Relaxed crystal structures

TiW3C4 (R3m), relaxed in r2SCAN:
{"group": "R3m", "cell": {"a": 2.955, "c": 32.832}, "sites": [["Ti", "3a", 0, 0, 0], ["W", "3a", 0, 0, 0.0842], ["W", "3a", 0, 0, 0.1704], ["W", "3a", 0, 0, 0.2565], ["C", "3a", 0, 0, 0.3765], ["C", "3a", 0, 0, 0.461], ["C", "3a", 0, 0, 0.5462], ["C", "3a", 0, 0, 0.6292]]}

TiMo3C4 (Pm), relaxed in r2SCAN:
{"group": "Pm", "cell": {"a": 5.2, "b": 2.992, "c": 5.595, "beta": 108.54}, "sites": [["Ti", "1a", 0, 0, 0], ["Mo", "1b", 0.4985, 0.5, 0.0019], ["Mo", "1a", 0.1758, 0, 0.5239], ["Mo", "1b", 0.6785, 0.5, 0.5222], ["C", "1b", 0.9201, 0.5, 0.2609], ["C", "1a", 0.4205, 0, 0.2584], ["C", "1b", 0.0862, 0.5, 0.764], ["C", "1a", 0.59, 0, 0.7608]]}

HfW3C4 (R3m), relaxed in r2SCAN:
{"group": "R3m", "cell": {"a": 3.018, "c": 32.69}, "sites": [["Hf", "3a", 0, 0, 0], ["W", "3a", 0, 0, 0.749], ["W", "3a", 0, 0, 0.8343], ["W", "3a", 0, 0, 0.2512], ["C", "3a", 0, 0, 0.3766], ["C", "3a", 0, 0, 0.459], ["C", "3a", 0, 0, 0.5424], ["C", "3a", 0, 0, 0.6235]]}

TiSi3C4 (R3m), relaxed in r2SCAN:
{"group": "R3m", "cell": {"a": 3.082, "c": 30.638}, "sites": [["Ti", "3a", 0, 0, 0], ["Si", "3a", 0, 0, 0.424], ["Si", "3a", 0, 0, 0.8394], ["Si", "3a", 0, 0, 0.2549], ["C", "3a", 0, 0, 0.3637], ["C", "3a", 0, 0, 0.7784], ["C", "3a", 0, 0, 0.1938], ["C", "3a", 0, 0, 0.6103]]}

TiMo3C4 (P-3m1), relaxed in r2SCAN:
{"group": "P-3m1", "cell": {"a": 3.007, "c": 10.405}, "sites": [["Ti", "1a", 0, 0, 0], ["Mo", "1b", 0, 0, 0.5], ["Mo", "2d", "2/3", "1/3", 0.2465], ["C", "2d", "1/3", "2/3", 0.1219], ["C", "2d", "1/3", "2/3", 0.3735]]}

TiMo3C4 (R3m), relaxed in r2SCAN:
{"group": "R3m", "cell": {"a": 2.97, "c": 31.91}, "sites": [["Ti", "3a", 0, 0, 0], ["Mo", "3a", 0, 0, 0.7472], ["Mo", "3a", 0, 0, 0.8346], ["Mo", "3a", 0, 0, 0.2526], ["C", "3a", 0, 0, 0.3735], ["C", "3a", 0, 0, 0.4581], ["C", "3a", 0, 0, 0.5432], ["C", "3a", 0, 0, 0.6266]]}

TiMo3C4 (R3m), relaxed in r2SCAN:
{"group": "R3m", "cell": {"a": 2.957, "c": 32.663}, "sites": [["Ti", "3a", 0, 0, 0], ["Mo", "3a", 0, 0, 0.0844], ["Mo", "3a", 0, 0, 0.1703], ["Mo", "3a", 0, 0, 0.2563], ["C", "3a", 0, 0, 0.3765], ["C", "3a", 0, 0, 0.4609], ["C", "3a", 0, 0, 0.5459], ["C", "3a", 0, 0, 0.6289]]}
